Relaxed crystal structures

CsHf2(PO4)3 (R-3c), relaxed in r2SCAN:
{"group": "R-3c", "cell": {"a": 8.573, "c": 24.964}, "sites": [["Cs", "6b", 0, 0, 0], ["Hf", "12c", 0, 0, 0.1532], ["P", "18e", 0.2823, 0, 0.25], ["O", "36f", 0.0261, 0.2044, 0.8963], ["O", "36f", 0.0682, 0.2177, 0.203]]}
